Relaxed surfaces of Ta3Nb5 (P4/mmm)

Miller indices refer to the conventional cell with roughly a = 3.3 Å, c = 13.3 Å. A slab's termination, or an adsorbate's site, needn't be the most stable one. Unless it was free, the lattice is the bulk crystal's, which may come from another functional.

A (104) slab (20 Nb and 12 Ta atoms), relaxed in r2SCAN:
32
Lattice="3.3033 0 0 0 18.6964 0 0 0 21.928" pbc="T T F"
Nb 0 0.013 7.525
Nb 1.652 7.017 7.527
Nb 0 14.025 7.531
Ta 1.652 2.319 7.608
Nb 0 4.714 7.578
Ta 0 9.325 7.626
Nb 1.652 11.727 7.572
Ta 1.652 16.362 7.618
Ta 1.652 0.001 9.782
Nb 0 2.353 9.804
Nb 1.652 4.686 9.776
Ta 0 7.017 9.795
Nb 1.652 9.364 9.817
Nb 0 11.697 9.775
Ta 1.652 14.038 9.792
Nb 0 16.369 9.803
Nb 1.652 2.348 12.111
Ta 0 4.695 12.133
Nb 0 9.359 12.124
Ta 1.652 11.712 12.146
Nb 0 14.039 12.125
Ta 1.652 16.371 12.136
Nb 0 0.015 12.153
Nb 1.652 7.026 12.152
Ta 0 2.388 14.302
Ta 1.652 9.393 14.32
Ta 1.652 14.047 14.31
Nb 1.652 4.695 14.401
Nb 0 6.998 14.35
Nb 0 11.7 14.403
Nb 0 16.384 14.397
Nb 1.652 18.682 14.357

A (104) slab with H added as an adsorbate (1 H, 40 Nb and 24 Ta atoms), relaxed in r2SCAN with the first 32 atoms held:
65
Lattice="6.6067 0 0 0 18.6964 0 0 0 21.928" pbc="T T F"
Nb 0 0.013 6.275
Nb 3.303 0.013 6.275
Nb 0 4.714 6.328
Nb 3.303 4.714 6.328
Nb 1.652 7.017 6.277
Nb 4.955 7.017 6.277
Nb 1.652 11.727 6.322
Nb 4.955 11.727 6.322
Nb 0 14.025 6.281
Nb 3.303 14.025 6.281
Ta 1.652 2.319 6.358
Ta 4.955 2.319 6.358
Ta 0 9.325 6.376
Ta 3.303 9.325 6.376
Ta 1.652 16.362 6.368
Ta 4.955 16.362 6.368
Ta 1.652 0.001 8.532
Ta 4.955 0.001 8.532
Nb 1.652 4.686 8.526
Nb 4.955 4.686 8.526
Ta 0 7.017 8.545
Ta 3.303 7.017 8.545
Nb 0 11.697 8.525
Nb 3.303 11.697 8.525
Ta 1.652 14.038 8.542
Ta 4.955 14.038 8.542
Nb 0 2.353 8.554
Nb 3.303 2.353 8.554
Nb 1.652 9.364 8.567
Nb 4.955 9.364 8.567
Nb 0 16.369 8.553
Nb 3.303 16.369 8.553
Nb 3.305 0.021 10.9
Nb 6.605 0.021 10.9
Nb 1.652 2.352 10.86
Nb 4.955 2.35 10.863
Ta 3.305 4.693 10.882
Ta 6.605 4.693 10.882
Nb 1.652 7.019 10.905
Nb 4.955 7.028 10.913
Nb 0.002 9.362 10.874
Nb 3.302 9.362 10.874
Ta 1.652 11.72 10.906
Ta 4.955 11.721 10.878
Nb -0.001 14.039 10.877
Nb 3.304 14.039 10.877
Ta 1.652 16.375 10.887
Ta 4.955 16.37 10.887
Ta 0.006 2.384 13.047
Ta 3.297 2.384 13.047
Ta 4.955 9.404 13.049
Ta 1.652 14.086 13.045
Nb 1.652 4.686 13.137
Nb 4.955 4.693 13.129
Nb 3.309 6.994 13.1
Nb 6.601 6.994 13.1
Ta 1.652 9.378 13.068
Ta 4.955 14.04 13.062
Nb 3.308 16.396 13.133
Nb 6.602 16.396 13.133
Nb 1.652 18.692 13.092
Nb 4.955 18.686 13.098
Nb 3.306 11.722 13.186
Nb 6.604 11.722 13.186
H 1.652 11.029 14.195

A (104) slab with H added as an adsorbate (1 H, 40 Nb and 24 Ta atoms), relaxed in r2SCAN with the first 32 atoms held:
65
Lattice="6.6067 0 0 0 18.6964 0 0 0 21.928" pbc="T T F"
Nb 0 0.013 6.275
Nb 3.303 0.013 6.275
Nb 0 4.714 6.328
Nb 3.303 4.714 6.328
Nb 1.652 7.017 6.277
Nb 4.955 7.017 6.277
Nb 1.652 11.727 6.322
Nb 4.955 11.727 6.322
Nb 0 14.025 6.281
Nb 3.303 14.025 6.281
Ta 1.652 2.319 6.358
Ta 4.955 2.319 6.358
Ta 0 9.325 6.376
Ta 3.303 9.325 6.376
Ta 1.652 16.362 6.368
Ta 4.955 16.362 6.368
Ta 1.652 0.001 8.532
Ta 4.955 0.001 8.532
Nb 1.652 4.686 8.526
Nb 4.955 4.686 8.526
Ta 0 7.017 8.545
Ta 3.303 7.017 8.545
Nb 0 11.697 8.525
Nb 3.303 11.697 8.525
Ta 1.652 14.038 8.542
Ta 4.955 14.038 8.542
Nb 0 2.353 8.554
Nb 3.303 2.353 8.554
Nb 1.652 9.364 8.567
Nb 4.955 9.364 8.567
Nb 0 16.369 8.553
Nb 3.303 16.369 8.553
Nb 0.001 0.011 10.908
Nb 3.302 0.011 10.908
Nb 4.955 2.348 10.871
Nb 1.652 2.359 10.859
Ta 3.305 4.701 10.881
Ta 6.605 4.701 10.881
Nb 1.652 7.026 10.901
Nb 4.955 7.027 10.903
Nb 3.305 9.357 10.874
Nb 6.605 9.357 10.874
Ta 1.652 11.708 10.896
Ta 4.955 11.712 10.896
Nb 0 14.04 10.878
Nb 3.303 14.04 10.878
Ta 1.652 16.368 10.901
Ta 4.955 16.363 10.864
Ta 3.306 2.407 13.047
Ta 6.604 2.407 13.047
Ta 1.652 14.004 13.045
Nb 1.652 0.017 13.097
Nb 1.652 4.71 13.144
Nb 4.955 4.693 13.136
Nb 0.006 7.002 13.092
Nb 3.298 7.002 13.092
Ta 1.652 9.385 13.059
Ta 4.955 9.393 13.065
Nb 3.309 11.695 13.141
Nb 6.601 11.695 13.141
Ta 4.955 14.049 13.059
Nb 4.955 18.675 13.083
Nb 0.002 16.362 13.178
Nb 3.302 16.362 13.178
H 1.652 17.001 14.205

A (104) slab with H added as an adsorbate (1 H, 40 Nb and 24 Ta atoms), relaxed in r2SCAN with the first 32 atoms held:
65
Lattice="6.6067 0 0 0 18.6964 0 0 0 21.928" pbc="T T F"
Nb 0 0.013 6.275
Nb 3.303 0.013 6.275
Nb 0 4.714 6.328
Nb 3.303 4.714 6.328
Nb 1.652 7.017 6.277
Nb 4.955 7.017 6.277
Nb 1.652 11.727 6.322
Nb 4.955 11.727 6.322
Nb 0 14.025 6.281
Nb 3.303 14.025 6.281
Ta 1.652 2.319 6.358
Ta 4.955 2.319 6.358
Ta 0 9.325 6.376
Ta 3.303 9.325 6.376
Ta 1.652 16.362 6.368
Ta 4.955 16.362 6.368
Ta 1.652 0.001 8.532
Ta 4.955 0.001 8.532
Nb 1.652 4.686 8.526
Nb 4.955 4.686 8.526
Ta 0 7.017 8.545
Ta 3.303 7.017 8.545
Nb 0 11.697 8.525
Nb 3.303 11.697 8.525
Ta 1.652 14.038 8.542
Ta 4.955 14.038 8.542
Nb 0 2.353 8.554
Nb 3.303 2.353 8.554
Nb 1.652 9.364 8.567
Nb 4.955 9.364 8.567
Nb 0 16.369 8.553
Nb 3.303 16.369 8.553
Nb 3.303 9.357 10.85
Nb 0 0.015 10.9
Nb 3.303 0.02 10.902
Nb 1.653 2.348 10.859
Nb 4.953 2.348 10.859
Ta 0 4.689 10.881
Ta 3.303 4.7 10.885
Nb 1.653 7.028 10.91
Nb 4.954 7.028 10.91
Nb 0 9.352 10.896
Ta 1.652 11.707 10.9
Ta 4.955 11.707 10.9
Nb 0 14.044 10.874
Nb 3.303 14.037 10.878
Ta 1.653 16.374 10.884
Ta 4.953 16.374 10.884
Ta 0 2.377 13.043
Ta 3.303 2.386 13.049
Nb 1.656 4.681 13.136
Nb 4.951 4.681 13.136
Nb 0 6.944 13.091
Nb 3.303 7.021 13.098
Ta 1.645 9.381 13.107
Ta 4.962 9.381 13.107
Nb 0 11.718 13.138
Nb 3.303 11.704 13.147
Ta 1.661 14.064 13.054
Ta 4.946 14.064 13.054
Nb 0 16.393 13.133
Nb 3.303 16.382 13.129
Nb 1.646 18.688 13.094
Nb 4.961 18.688 13.094
H 0 9.953 14.177

A (104) slab with N added as an adsorbate (1 N, 40 Nb and 24 Ta atoms), relaxed in r2SCAN with the first 32 atoms held:
65
Lattice="6.6067 0 0 0 18.6964 0 0 0 21.928" pbc="T T F"
Nb 0 0.013 6.275
Nb 3.303 0.013 6.275
Nb 0 4.714 6.328
Nb 3.303 4.714 6.328
Nb 1.652 7.017 6.277
Nb 4.955 7.017 6.277
Nb 1.652 11.727 6.322
Nb 4.955 11.727 6.322
Nb 0 14.025 6.281
Nb 3.303 14.025 6.281
Ta 1.652 2.319 6.358
Ta 4.955 2.319 6.358
Ta 0 9.325 6.376
Ta 3.303 9.325 6.376
Ta 1.652 16.362 6.368
Ta 4.955 16.362 6.368
Ta 1.652 0.001 8.532
Ta 4.955 0.001 8.532
Nb 1.652 4.686 8.526
Nb 4.955 4.686 8.526
Ta 0 7.017 8.545
Ta 3.303 7.017 8.545
Nb 0 11.697 8.525
Nb 3.303 11.697 8.525
Ta 1.652 14.038 8.542
Ta 4.955 14.038 8.542
Nb 0 2.353 8.554
Nb 3.303 2.353 8.554
Nb 1.652 9.364 8.567
Nb 4.955 9.364 8.567
Nb 0 16.369 8.553
Nb 3.303 16.369 8.553
Nb 0 0.029 10.888
Nb 3.303 0.026 10.893
Nb 1.652 2.346 10.854
Nb 4.954 2.346 10.854
Ta 0 4.693 10.872
Ta 3.303 4.686 10.871
Nb 1.657 7.014 10.922
Nb 4.95 7.014 10.922
Nb 0 9.354 10.851
Nb 3.303 9.358 10.863
Ta 1.645 11.724 10.942
Ta 4.962 11.724 10.942
Nb 0 14.05 10.902
Nb 3.303 14.055 10.864
Ta 1.646 16.391 10.872
Ta 4.961 16.391 10.872
Ta 3.303 2.369 13.043
Nb 1.637 0.005 13.097
Nb 4.97 0.005 13.097
Ta 0 2.382 13.054
Nb 1.655 4.663 13.139
Nb 4.952 4.663 13.139
Nb 0 6.899 13.073
Nb 3.303 6.879 13.143
Ta 1.606 9.394 13.122
Ta 5.001 9.394 13.122
Nb 3.303 11.795 13.116
Ta 1.697 14.154 13.075
Ta 4.91 14.154 13.075
Nb 0 16.44 13.145
Nb 3.303 16.429 13.123
Nb 0 11.915 13.28
N 0 10.026 14.097

A (104) slab with N added as an adsorbate (1 N, 40 Nb and 24 Ta atoms), relaxed in r2SCAN with the first 32 atoms held:
65
Lattice="6.6067 0 0 0 18.6964 0 0 0 21.928" pbc="T T F"
Nb 0 0.013 6.275
Nb 3.303 0.013 6.275
Nb 0 4.714 6.328
Nb 3.303 4.714 6.328
Nb 1.652 7.017 6.277
Nb 4.955 7.017 6.277
Nb 1.652 11.727 6.322
Nb 4.955 11.727 6.322
Nb 0 14.025 6.281
Nb 3.303 14.025 6.281
Ta 1.652 2.319 6.358
Ta 4.955 2.319 6.358
Ta 0 9.325 6.376
Ta 3.303 9.325 6.376
Ta 1.652 16.362 6.368
Ta 4.955 16.362 6.368
Ta 1.652 0.001 8.532
Ta 4.955 0.001 8.532
Nb 1.652 4.686 8.526
Nb 4.955 4.686 8.526
Ta 0 7.017 8.545
Ta 3.303 7.017 8.545
Nb 0 11.697 8.525
Nb 3.303 11.697 8.525
Ta 1.652 14.038 8.542
Ta 4.955 14.038 8.542
Nb 0 2.353 8.554
Nb 3.303 2.353 8.554
Nb 1.652 9.364 8.567
Nb 4.955 9.364 8.567
Nb 0 16.369 8.553
Nb 3.303 16.369 8.553
Nb 1.652 2.36 10.843
Nb 0.006 0.01 10.945
Nb 3.297 0.01 10.945
Nb 4.955 2.349 10.851
Ta 3.313 4.701 10.897
Ta 6.597 4.701 10.897
Nb 1.652 7.026 10.89
Nb 4.955 7.029 10.891
Nb 0 9.358 10.864
Nb 3.304 9.358 10.864
Ta 1.652 11.698 10.881
Ta 4.955 11.702 10.886
Nb 0.006 14.024 10.863
Nb 3.297 14.024 10.863
Ta 1.652 16.357 10.916
Ta 4.955 16.352 10.88
Ta 4.955 9.381 13.049
Ta 4.955 14 13.049
Nb 4.955 18.611 13.033
Ta 0.044 2.38 13.131
Ta 3.259 2.38 13.131
Nb 1.652 4.783 13.123
Nb 3.308 7.029 13.102
Nb 6.602 7.029 13.102
Ta 1.652 9.377 13.064
Nb 0.011 11.685 13.136
Nb 3.293 11.685 13.136
Ta 1.652 13.977 13.074
Nb 4.955 4.807 13.191
Nb 3.33 16.26 13.157
Nb 6.58 16.26 13.157
Nb 1.652 18.503 13.256
N 1.652 1.687 14.076

A (104) slab with N added as an adsorbate (1 N, 40 Nb and 24 Ta atoms), relaxed in r2SCAN with the first 32 atoms held:
65
Lattice="6.6067 0 0 0 18.6964 0 0 0 21.928" pbc="T T F"
Nb 0 0.013 6.275
Nb 3.303 0.013 6.275
Nb 0 4.714 6.328
Nb 3.303 4.714 6.328
Nb 1.652 7.017 6.277
Nb 4.955 7.017 6.277
Nb 1.652 11.727 6.322
Nb 4.955 11.727 6.322
Nb 0 14.025 6.281
Nb 3.303 14.025 6.281
Ta 1.652 2.319 6.358
Ta 4.955 2.319 6.358
Ta 0 9.325 6.376
Ta 3.303 9.325 6.376
Ta 1.652 16.362 6.368
Ta 4.955 16.362 6.368
Ta 1.652 0.001 8.532
Ta 4.955 0.001 8.532
Nb 1.652 4.686 8.526
Nb 4.955 4.686 8.526
Ta 0 7.017 8.545
Ta 3.303 7.017 8.545
Nb 0 11.697 8.525
Nb 3.303 11.697 8.525
Ta 1.652 14.038 8.542
Ta 4.955 14.038 8.542
Nb 0 2.353 8.554
Nb 3.303 2.353 8.554
Nb 1.652 9.364 8.567
Nb 4.955 9.364 8.567
Nb 0 16.369 8.553
Nb 3.303 16.369 8.553
Nb 0 0.013 10.884
Nb 3.303 0.032 10.891
Nb 1.64 2.357 10.907
Nb 4.967 2.357 10.907
Ta 0 4.711 10.914
Ta 3.303 4.712 10.88
Nb 1.647 7.037 10.887
Nb 4.96 7.037 10.887
Nb 0 9.369 10.861
Nb 3.303 9.365 10.868
Ta 1.652 11.71 10.882
Ta 4.955 11.71 10.882
Nb 0 14.042 10.867
Nb 3.303 14.038 10.861
Ta 1.661 16.373 10.909
Ta 4.945 16.373 10.909
Ta 3.303 2.466 13.011
Nb 3.303 7.044 13.089
Nb 0 7.06 13.111
Ta 1.638 9.402 13.059
Ta 4.969 9.402 13.059
Nb 0 11.711 13.139
Nb 3.303 11.701 13.122
Ta 1.659 14.016 13.06
Ta 4.948 14.016 13.06
Nb 0 16.293 13.119
Nb 1.6 0.005 13.191
Nb 5.007 0.005 13.191
Ta 0 2.563 13.219
Nb 1.685 4.828 13.172
Nb 4.922 4.828 13.172
Nb 3.303 16.255 13.2
N 0 0.779 14.117

A (110) slab (20 Nb and 12 Ta atoms), relaxed in r2SCAN:
32
Lattice="4.6716 0 0 0 13.2273 0 0 0 21.9075" pbc="T T F"
Nb 0 1.682 7.524
Nb 2.336 3.273 7.53
Nb 2.336 6.614 7.512
Nb 2.336 9.954 7.53
Nb 0 11.545 7.524
Ta 2.336 0 7.643
Ta 0 4.982 7.62
Ta 0 8.246 7.62
Ta 0 0 9.774
Nb 2.336 1.673 9.787
Nb 0 3.292 9.781
Ta 2.336 4.964 9.776
Nb 0 6.614 9.798
Ta 2.336 8.264 9.776
Nb 0 9.935 9.781
Nb 2.336 11.555 9.787
Ta 2.336 0 12.134
Nb 0 1.673 12.12
Nb 2.336 3.292 12.126
Ta 0 4.964 12.131
Nb 2.336 6.614 12.11
Ta 0 8.264 12.131
Nb 2.336 9.935 12.126
Nb 0 11.555 12.12
Ta 0 0 14.265
Ta 2.336 4.982 14.287
Ta 2.336 8.246 14.287
Nb 2.336 1.682 14.384
Nb 0 3.273 14.377
Nb 0 6.614 14.395
Nb 0 9.954 14.377
Nb 2.336 11.545 14.384

A (110) slab with H added as an adsorbate (1 H, 40 Nb and 24 Ta atoms), relaxed in r2SCAN with the first 32 atoms held:
65
Lattice="9.3433 0 0 0 13.2273 0 0 0 21.9075" pbc="T T F"
Nb 0 1.682 6.274
Nb 4.672 1.682 6.274
Nb 2.336 3.273 6.28
Nb 7.007 3.273 6.28
Nb 2.336 6.614 6.262
Nb 7.007 6.614 6.262
Nb 2.336 9.954 6.28
Nb 7.007 9.954 6.28
Nb 0 11.545 6.274
Nb 4.672 11.545 6.274
Ta 2.336 0 6.393
Ta 7.007 0 6.393
Ta 0 4.982 6.37
Ta 4.672 4.982 6.37
Ta 0 8.246 6.37
Ta 4.672 8.246 6.37
Ta 0 0 8.524
Ta 4.672 0 8.524
Nb 2.336 1.673 8.537
Nb 7.007 1.673 8.537
Nb 0 3.292 8.531
Nb 4.672 3.292 8.531
Ta 2.336 4.964 8.526
Ta 7.007 4.964 8.526
Nb 0 6.614 8.548
Nb 4.672 6.614 8.548
Ta 2.336 8.264 8.526
Ta 7.007 8.264 8.526
Nb 0 9.935 8.531
Nb 4.672 9.935 8.531
Nb 2.336 11.555 8.537
Nb 7.007 11.555 8.537
Ta 2.329 0.003 10.876
Ta 7.005 0.001 10.873
Nb 4.671 1.674 10.87
Nb 9.342 1.671 10.862
Nb 2.339 3.292 10.875
Nb 7.014 3.288 10.881
Ta 4.68 4.964 10.876
Ta 9.342 4.963 10.885
Nb 2.338 6.611 10.857
Nb 7.012 6.615 10.864
Ta 4.67 8.261 10.881
Ta 9.339 8.264 10.87
Nb 2.329 9.933 10.871
Nb 7.003 9.938 10.87
Nb 4.664 11.556 10.866
Nb 9.338 11.556 10.865
Ta 4.658 0.001 13.006
Ta 9.332 0.008 13.009
Ta 2.36 4.979 13.036
Ta 6.979 4.981 13.021
Ta 2.328 8.244 13.014
Ta 7.017 8.254 13.026
Nb 2.337 1.684 13.115
Nb 7.016 1.671 13.121
Nb 4.686 3.263 13.114
Nb 9.341 3.294 13.15
Nb 4.682 6.627 13.145
Nb 9.328 9.948 13.107
Nb 4.663 9.95 13.106
Nb 2.324 11.548 13.116
Nb 7.004 11.549 13.116
Nb 9.337 6.594 13.175
H 0.71 4.942 14.158

A (110) slab with H added as an adsorbate (1 H, 40 Nb and 24 Ta atoms), relaxed in r2SCAN with the first 32 atoms held:
65
Lattice="9.3433 0 0 0 13.2273 0 0 0 21.9075" pbc="T T F"
Nb 0 1.682 6.274
Nb 4.672 1.682 6.274
Nb 2.336 3.273 6.28
Nb 7.007 3.273 6.28
Nb 2.336 6.614 6.262
Nb 7.007 6.614 6.262
Nb 2.336 9.954 6.28
Nb 7.007 9.954 6.28
Nb 0 11.545 6.274
Nb 4.672 11.545 6.274
Ta 2.336 0 6.393
Ta 7.007 0 6.393
Ta 0 4.982 6.37
Ta 4.672 4.982 6.37
Ta 0 8.246 6.37
Ta 4.672 8.246 6.37
Ta 0 0 8.524
Ta 4.672 0 8.524
Nb 2.336 1.673 8.537
Nb 7.007 1.673 8.537
Nb 0 3.292 8.531
Nb 4.672 3.292 8.531
Ta 2.336 4.964 8.526
Ta 7.007 4.964 8.526
Nb 0 6.614 8.548
Nb 4.672 6.614 8.548
Ta 2.336 8.264 8.526
Ta 7.007 8.264 8.526
Nb 0 9.935 8.531
Nb 4.672 9.935 8.531
Nb 2.336 11.555 8.537
Nb 7.007 11.555 8.537
Nb 2.335 6.616 10.845
Ta 7.009 0.002 10.884
Nb 0.002 1.673 10.871
Nb 4.664 1.668 10.878
Nb 2.337 3.293 10.891
Nb 6.999 3.29 10.873
Ta 0.001 4.965 10.878
Ta 4.662 4.965 10.887
Nb 7.005 6.612 10.858
Ta 0.004 8.261 10.877
Ta 4.672 8.261 10.874
Nb 2.339 9.934 10.872
Nb 7.012 9.937 10.875
Nb 0.005 11.556 10.864
Nb 4.675 11.555 10.864
Ta 2.339 13.221 10.868
Ta 6.992 4.987 13.029
Ta 2.341 8.235 13.023
Ta 7.018 8.247 13.021
Ta 0.015 13.223 13
Ta 4.66 13.224 13.013
Nb 6.995 1.662 13.13
Nb 4.71 3.269 13.111
Nb 9.316 3.278 13.111
Ta 2.333 4.966 13.066
Nb 4.662 6.616 13.139
Nb 9.339 6.613 13.137
Nb 0.008 9.953 13.107
Nb 4.674 9.956 13.105
Nb 2.349 11.553 13.118
Nb 7.016 11.556 13.124
Nb 2.337 1.701 13.164
H 1.724 3.389 14.182

A (110) slab with H added as an adsorbate (1 H, 40 Nb and 24 Ta atoms), relaxed in r2SCAN with the first 32 atoms held:
65
Lattice="9.3433 0 0 0 13.2273 0 0 0 21.9075" pbc="T T F"
Nb 0 1.682 6.274
Nb 4.672 1.682 6.274
Nb 2.336 3.273 6.28
Nb 7.007 3.273 6.28
Nb 2.336 6.614 6.262
Nb 7.007 6.614 6.262
Nb 2.336 9.954 6.28
Nb 7.007 9.954 6.28
Nb 0 11.545 6.274
Nb 4.672 11.545 6.274
Ta 2.336 0 6.393
Ta 7.007 0 6.393
Ta 0 4.982 6.37
Ta 4.672 4.982 6.37
Ta 0 8.246 6.37
Ta 4.672 8.246 6.37
Ta 0 0 8.524
Ta 4.672 0 8.524
Nb 2.336 1.673 8.537
Nb 7.007 1.673 8.537
Nb 0 3.292 8.531
Nb 4.672 3.292 8.531
Ta 2.336 4.964 8.526
Ta 7.007 4.964 8.526
Nb 0 6.614 8.548
Nb 4.672 6.614 8.548
Ta 2.336 8.264 8.526
Ta 7.007 8.264 8.526
Nb 0 9.935 8.531
Nb 4.672 9.935 8.531
Nb 2.336 11.555 8.537
Nb 7.007 11.555 8.537
Ta 2.346 0 10.874
Ta 7.019 0 10.876
Nb 0.008 1.673 10.864
Nb 4.676 1.673 10.863
Nb 2.337 3.288 10.863
Nb 7.006 3.291 10.877
Ta 0 4.961 10.876
Ta 4.66 4.961 10.886
Nb 2.337 6.614 10.876
Nb 6.998 6.614 10.853
Ta 0 8.266 10.876
Ta 4.66 8.266 10.886
Nb 2.337 9.939 10.863
Nb 7.006 9.936 10.877
Nb 0.008 11.554 10.864
Nb 4.676 11.555 10.863
Ta 0.02 0 13.006
Ta 4.684 0 13.003
Ta 6.988 4.965 13.029
Ta 6.988 8.262 13.029
Nb 2.353 1.693 13.116
Nb 7.025 1.678 13.123
Nb 4.658 3.271 13.111
Nb 9.337 3.267 13.107
Ta 2.338 4.998 13.066
Nb 4.717 6.614 13.143
Nb 9.303 6.614 13.123
Ta 2.338 8.229 13.066
Nb 4.658 9.956 13.111
Nb 9.337 9.96 13.107
Nb 2.353 11.534 13.116
Nb 7.025 11.55 13.123
H 1.737 6.614 14.159

A (110) slab with N added as an adsorbate (1 N, 40 Nb and 24 Ta atoms), relaxed in r2SCAN with the first 32 atoms held:
65
Lattice="9.3433 0 0 0 13.2273 0 0 0 21.9075" pbc="T T F"
Nb 0 1.682 6.274
Nb 4.672 1.682 6.274
Nb 2.336 3.273 6.28
Nb 7.007 3.273 6.28
Nb 2.336 6.614 6.262
Nb 7.007 6.614 6.262
Nb 2.336 9.954 6.28
Nb 7.007 9.954 6.28
Nb 0 11.545 6.274
Nb 4.672 11.545 6.274
Ta 2.336 0 6.393
Ta 7.007 0 6.393
Ta 0 4.982 6.37
Ta 4.672 4.982 6.37
Ta 0 8.246 6.37
Ta 4.672 8.246 6.37
Ta 0 0 8.524
Ta 4.672 0 8.524
Nb 2.336 1.673 8.537
Nb 7.007 1.673 8.537
Nb 0 3.292 8.531
Nb 4.672 3.292 8.531
Ta 2.336 4.964 8.526
Ta 7.007 4.964 8.526
Nb 0 6.614 8.548
Nb 4.672 6.614 8.548
Ta 2.336 8.264 8.526
Ta 7.007 8.264 8.526
Nb 0 9.935 8.531
Nb 4.672 9.935 8.531
Nb 2.336 11.555 8.537
Nb 7.007 11.555 8.537
Nb 2.336 3.342 10.833
Nb 2.336 6.614 10.842
Nb 7.007 6.614 10.828
Nb 2.336 9.885 10.833
Ta 2.336 0 10.922
Ta 7.007 0 10.939
Nb 0.007 1.673 10.883
Nb 4.665 1.673 10.883
Nb 7.007 3.262 10.878
Ta 4.681 4.962 10.866
Ta 9.334 4.962 10.866
Ta 4.681 8.265 10.866
Ta 9.334 8.265 10.866
Nb 7.007 9.965 10.878
Nb 0.007 11.554 10.883
Nb 4.665 11.554 10.883
Ta 0.133 0 13.027
Ta 4.539 0 13.027
Ta 2.336 5.039 13.037
Ta 7.007 4.989 13.013
Ta 2.336 8.188 13.037
Ta 7.007 8.238 13.013
Nb 4.738 3.303 13.127
Nb 9.277 3.303 13.127
Nb 4.7 6.614 13.14
Nb 9.314 6.614 13.14
Nb 4.738 9.924 13.127
Nb 9.277 9.924 13.127
Nb 7.007 1.654 13.168
Nb 2.336 2.027 13.214
Nb 2.336 11.2 13.214
Nb 7.007 11.573 13.168
N 2.336 0 13.297

A (110) slab with N added as an adsorbate (1 N, 40 Nb and 24 Ta atoms), relaxed in r2SCAN with the first 32 atoms held:
65
Lattice="9.3433 0 0 0 13.2273 0 0 0 21.9075" pbc="T T F"
Nb 0 1.682 6.274
Nb 4.672 1.682 6.274
Nb 2.336 3.273 6.28
Nb 7.007 3.273 6.28
Nb 2.336 6.614 6.262
Nb 7.007 6.614 6.262
Nb 2.336 9.954 6.28
Nb 7.007 9.954 6.28
Nb 0 11.545 6.274
Nb 4.672 11.545 6.274
Ta 2.336 0 6.393
Ta 7.007 0 6.393
Ta 0 4.982 6.37
Ta 4.672 4.982 6.37
Ta 0 8.246 6.37
Ta 4.672 8.246 6.37
Ta 0 0 8.524
Ta 4.672 0 8.524
Nb 2.336 1.673 8.537
Nb 7.007 1.673 8.537
Nb 0 3.292 8.531
Nb 4.672 3.292 8.531
Ta 2.336 4.964 8.526
Ta 7.007 4.964 8.526
Nb 0 6.614 8.548
Nb 4.672 6.614 8.548
Ta 2.336 8.264 8.526
Ta 7.007 8.264 8.526
Nb 0 9.935 8.531
Nb 4.672 9.935 8.531
Nb 2.336 11.555 8.537
Nb 7.007 11.555 8.537
Nb 2.336 6.663 10.815
Nb 7.007 9.936 10.84
Ta 2.336 13.178 10.827
Ta 7.007 0.029 10.882
Nb 0.008 1.671 10.879
Nb 4.664 1.671 10.879
Nb 7.007 3.289 10.935
Ta 0.007 4.968 10.889
Ta 4.665 4.968 10.889
Nb 7.007 6.594 10.858
Ta 4.678 8.265 10.866
Ta 9.337 8.265 10.866
Nb 2.336 9.944 10.86
Nb 4.684 11.554 10.854
Nb 9.331 11.554 10.854
Nb 2.336 3.287 10.962
Ta 2.336 8.293 13.029
Ta 7.007 8.281 13.013
Ta 4.75 13.2 13.017
Ta 9.265 13.2 13.017
Nb 0.091 3.272 13.097
Nb 4.581 3.272 13.097
Ta 7.007 4.963 13.064
Ta 2.336 5.286 13.133
Nb 4.745 6.641 13.147
Nb 9.269 6.641 13.147
Nb 4.692 9.95 13.115
Nb 9.323 9.95 13.115
Nb 2.336 11.489 13.129
Nb 7.007 11.52 13.12
Nb 2.336 1.297 13.233
Nb 7.007 1.667 13.195
N 2.336 3.306 13.363

A (110) slab with N added as an adsorbate (1 N, 40 Nb and 24 Ta atoms), relaxed in r2SCAN with the first 32 atoms held:
65
Lattice="9.3433 0 0 0 13.2273 0 0 0 21.9075" pbc="T T F"
Nb 0 1.682 6.274
Nb 4.672 1.682 6.274
Nb 2.336 3.273 6.28
Nb 7.007 3.273 6.28
Nb 2.336 6.614 6.262
Nb 7.007 6.614 6.262
Nb 2.336 9.954 6.28
Nb 7.007 9.954 6.28
Nb 0 11.545 6.274
Nb 4.672 11.545 6.274
Ta 2.336 0 6.393
Ta 7.007 0 6.393
Ta 0 4.982 6.37
Ta 4.672 4.982 6.37
Ta 0 8.246 6.37
Ta 4.672 8.246 6.37
Ta 0 0 8.524
Ta 4.672 0 8.524
Nb 2.336 1.673 8.537
Nb 7.007 1.673 8.537
Nb 0 3.292 8.531
Nb 4.672 3.292 8.531
Ta 2.336 4.964 8.526
Ta 7.007 4.964 8.526
Nb 0 6.614 8.548
Nb 4.672 6.614 8.548
Ta 2.336 8.264 8.526
Ta 7.007 8.264 8.526
Nb 0 9.935 8.531
Nb 4.672 9.935 8.531
Nb 2.336 11.555 8.537
Nb 7.007 11.555 8.537
Ta 7.007 0 10.837
Nb 2.336 3.228 10.82
Nb 2.336 9.999 10.82
Ta 2.336 0 10.863
Nb 4.678 1.671 10.855
Nb 9.337 1.671 10.855
Nb 7.007 3.316 10.872
Ta 0.005 4.961 10.887
Ta 4.667 4.961 10.887
Nb 7.007 6.614 10.921
Ta 0.005 8.267 10.887
Ta 4.667 8.267 10.887
Nb 7.007 9.911 10.872
Nb 4.678 11.557 10.855
Nb 9.337 11.557 10.855
Nb 2.336 6.614 10.959
Ta 4.673 0 12.998
Ta 9.342 0 12.998
Nb 7.007 1.663 13.102
Nb 4.752 3.26 13.124
Nb 9.262 3.26 13.124
Ta 2.336 4.64 13.106
Ta 7.007 4.974 13.09
Nb 0.07 6.614 13.119
Nb 4.601 6.614 13.119
Ta 7.007 8.253 13.09
Ta 2.336 8.588 13.106
Nb 4.752 9.967 13.124
Nb 9.262 9.967 13.124
Nb 7.007 11.565 13.102
Nb 2.336 1.602 13.152
Nb 2.336 11.625 13.152
N 2.336 6.614 13.374
